Relaxed crystal structures

ZnScN (I4/mmm), relaxed in r2SCAN:
{"group": "I4/mmm", "cell": {"a": 3.187, "c": 32.372}, "sites": [["Zn", "2a", 0, 0, 0], ["Zn", "2b", 0, 0, 0.5], ["Zn", "4e", 0, 0, 0.232], ["Sc", "4e", 0, 0, 0.1004], ["Sc", "4e", 0, 0, 0.3315], ["N", "4e", 0, 0, 0.1697], ["N", "4e", 0, 0, 0.3955]]}

ZnScN (P4/nmm), relaxed in r2SCAN:
{"group": "P4/nmm", "origin": 2, "cell": {"a": 3.203, "c": 93.54}, "sites": [["N", "2c", 0.25, 0.25, 0.012], ["N", "2c", 0.75, 0.75, 0.0359], ["N", "2c", 0.25, 0.25, 0.0599], ["N", "2c", 0.75, 0.75, 0.0839], ["N", "2c", 0.25, 0.25, 0.1078], ["N", "2c", 0.75, 0.75, 0.1318], ["N", "2c", 0.25, 0.25, 0.1558], ["N", "2c", 0.75, 0.75, 0.1797], ["N", "2c", 0.25, 0.25, 0.2037], ["N", "2c", 0.75, 0.75, 0.2277], ["N", "2c", 0.25, 0.25, 0.2517], ["N", "2c", 0.75, 0.75, 0.2757], ["N", "2c", 0.25, 0.25, 0.2991], ["Sc", "2c", 0.75, 0.75, 0.012], ["Sc", "2c", 0.25, 0.25, 0.0359], ["Sc", "2c", 0.75, 0.75, 0.0599], ["Sc", "2c", 0.25, 0.25, 0.0838], ["Sc", "2c", 0.75, 0.75, 0.1077], ["Sc", "2c", 0.25, 0.25, 0.1317], ["Sc", "2c", 0.75, 0.75, 0.1556], ["Sc", "2c", 0.25, 0.25, 0.1795], ["Sc", "2c", 0.75, 0.75, 0.2034], ["Sc", "2c", 0.25, 0.25, 0.2273], ["Sc", "2c", 0.75, 0.75, 0.2512], ["Sc", "2c", 0.25, 0.25, 0.2751], ["Sc", "2c", 0.75, 0.75, 0.2987], ["Zn", "2c", 0.25, 0.25, 0.3205], ["Zn", "2c", 0.75, 0.75, 0.3339], ["Zn", "2c", 0.25, 0.25, 0.3492], ["Zn", "2c", 0.75, 0.75, 0.3632], ["Zn", "2c", 0.25, 0.25, 0.3777], ["Zn", "2c", 0.75, 0.75, 0.3921], ["Zn", "2c", 0.25, 0.25, 0.4065], ["Zn", "2c", 0.75, 0.75, 0.4209], ["Zn", "2c", 0.25, 0.25, 0.4353], ["Zn", "2c", 0.75, 0.75, 0.4497], ["Zn", "2c", 0.25, 0.25, 0.464], ["Zn", "2c", 0.75, 0.75, 0.4784], ["Zn", "2c", 0.25, 0.25, 0.4928]]}

ZnScN (Pmma), relaxed in r2SCAN:
{"group": "Pmma", "cell": {"a": 4.502, "b": 47.048, "c": 4.523}, "sites": [["N", "2e", 0.25, 0, 0.25], ["N", "4k", 0.25, 0.0478, 0.75], ["N", "4k", 0.25, 0.0955, 0.25], ["N", "4k", 0.25, 0.1433, 0.7499], ["N", "4k", 0.25, 0.1911, 0.2498], ["N", "4k", 0.25, 0.239, 0.7498], ["N", "4k", 0.25, 0.2857, 0.2488], ["Sc", "2e", 0.25, 0, 0.75], ["Sc", "4k", 0.25, 0.0476, 0.25], ["Sc", "4k", 0.25, 0.0952, 0.75], ["Sc", "4k", 0.25, 0.1428, 0.2501], ["Sc", "4k", 0.25, 0.1904, 0.7503], ["Sc", "4k", 0.25, 0.2379, 0.2513], ["Sc", "4k", 0.25, 0.2849, 0.755], ["Zn", "4k", 0.25, 0.3286, 0.3109], ["Zn", "4k", 0.25, 0.3549, 0.8214], ["Zn", "4k", 0.25, 0.3855, 0.3314], ["Zn", "4k", 0.25, 0.4133, 0.8324], ["Zn", "4k", 0.25, 0.4425, 0.3323], ["Zn", "4k", 0.25, 0.4714, 0.833], ["Zn", "2f", 0.25, 0.5, 0.333]]}

ZnScN (P3), relaxed in r2SCAN:
{"group": "P3", "cell": {"a": 5.542, "c": 33.932}, "sites": [["Sc", "3d", 0.6588, -0.0068, 0], ["N", "1a", 0, 0, 0.0322], ["N", "1b", "1/3", "2/3", 0.0343], ["N", "1c", "2/3", "1/3", 0.0324], ["Sc", "3d", 0.3332, 0.0003, 0.0753], ["N", "3d", 0.6672, 0.0005, 0.1104], ["Sc", "1a", 0, 0, 0.1509], ["Sc", "1b", "1/3", "2/3", 0.151], ["Sc", "1c", "2/3", "1/3", 0.1509], ["N", "3d", 0.3333, -0.0001, 0.1872], ["Sc", "3d", 0.6666, 0, 0.227], ["N", "1a", 0, 0, 0.2637], ["N", "1b", "1/3", "2/3", 0.2637], ["N", "1c", "2/3", "1/3", 0.2637], ["Sc", "3d", 0.3334, 0, 0.3032], ["N", "3d", 0.6667, 0, 0.3401], ["Sc", "1a", 0, 0, 0.3794], ["Sc", "1b", "1/3", "2/3", 0.3795], ["Sc", "1c", "2/3", "1/3", 0.3795], ["N", "3d", 0.3333, 0, 0.4164], ["Sc", "3d", 0.668, 0, 0.4559], ["N", "1a", 0, 0, 0.4928], ["N", "1b", "1/3", "2/3", 0.4927], ["N", "1c", "2/3", "1/3", 0.4928], ["Sc", "3d", 0.3402, 0, 0.5324], ["N", "3d", 0.6736, -0.0008, 0.5669], ["Zn", "1a", 0, 0, 0.5956], ["Zn", "3d", 0.5163, -0.0006, 0.617], ["Zn", "1b", "1/3", "2/3", 0.6769], ["Zn", "3d", 0.8201, 0.6788, 0.6758], ["Zn", "1a", 0, 0, 0.7394], ["Zn", "3d", 0.5035, 0.0028, 0.7386], ["Zn", "1b", "1/3", "2/3", 0.8017], ["Zn", "3d", 0.8368, 0.6658, 0.8015], ["Zn", "1a", 0, 0, 0.864], ["Zn", "3d", 0.5132, -0.0004, 0.8649], ["Zn", "1b", "1/3", "2/3", 0.93], ["Zn", "3d", 0.7832, 0.668, 0.9279]]}

ZnScN (Amm2), relaxed in r2SCAN:
{"group": "Amm2", "cell": {"a": 19.762, "b": 13.312, "c": 4.449}, "sites": [["N", "2a", 0, 0, 0], ["N", "4d", 0, 0.3332, 0.0001], ["Sc", "2a", 0, 0, 0.5001], ["Sc", "4d", 0, 0.3332, 0.5001], ["N", "4c", 0.114, 0, 0.4999], ["N", "8f", 0.1155, 0.3329, 0.5001], ["Sc", "4c", 0.1138, 0, 0], ["Sc", "8f", 0.1144, 0.3326, 0.0001], ["N", "4c", 0.2259, 0, -0.0003], ["N", "8f", 0.2278, 0.3349, 0.0005], ["Sc", "4c", 0.2233, 0, 0.4998], ["Sc", "8f", 0.2292, 0.3333, 0.5001], ["Zn", "4c", 0.3359, 0, -0.0014], ["Zn", "8f", 0.3858, 0.1916, 0.0047], ["Zn", "8f", 0.3373, 0.3706, 0.0034], ["Zn", "2b", 0.5, 0, 0.3448], ["Zn", "4e", 0.5, 0.1975, 0.3513], ["Zn", "4e", 0.5, 0.4049, 0.3446]]}

ZnScN (P4/nmm), relaxed in r2SCAN:
{"group": "P4/nmm", "origin": 2, "cell": {"a": 3.186, "c": 7.356}, "sites": [["Zn", "2c", 0.25, 0.25, 0.4232], ["N", "2c", 0.25, 0.25, 0.146], ["Sc", "2c", 0.75, 0.75, 0.1479]]}

ZnScN (P63/mmc), relaxed in r2SCAN:
{"group": "P6_3/mmc", "cell": {"a": 3.198, "c": 18.286}, "sites": [["Sc", "2a", 0, 0, 0], ["Sc", "2b", 0, 0, 0.25], ["N", "4f", "1/3", "2/3", 0.0683], ["Zn", "4f", "2/3", "1/3", 0.1253]]}

ZnScN (Pbcm), relaxed in r2SCAN:
{"group": "Pbcm", "cell": {"a": 43.328, "b": 4.525, "c": 4.51}, "sites": [["Zn", "4d", 0.0156, 0.0828, 0.25], ["Zn", "4d", 0.0466, 0.5829, 0.25], ["Zn", "4d", 0.0781, 0.0829, 0.25], ["Zn", "4d", 0.1078, 0.5814, 0.25], ["Zn", "4d", 0.1407, 0.0718, 0.25], ["Zn", "4d", 0.1693, 0.5611, 0.25], ["Sc", "4d", 0.2167, 0.0052, 0.25], ["Sc", "4d", 0.2678, 0.5014, 0.25], ["Sc", "4d", 0.3194, 0.0003, 0.25], ["Sc", "4d", 0.371, 0.5001, 0.25], ["Sc", "4d", 0.4226, 0, 0.25], ["Sc", "4d", 0.4742, 0.5, 0.25], ["N", "4d", 0.2158, 0.4987, 0.25], ["N", "4d", 0.2664, -0.0003, 0.25], ["N", "4d", 0.3185, 0.4997, 0.25], ["N", "4d", 0.3703, -0.0001, 0.25], ["N", "4d", 0.4222, 0.4999, 0.25], ["N", "4d", 0.4741, 0, 0.25]]}
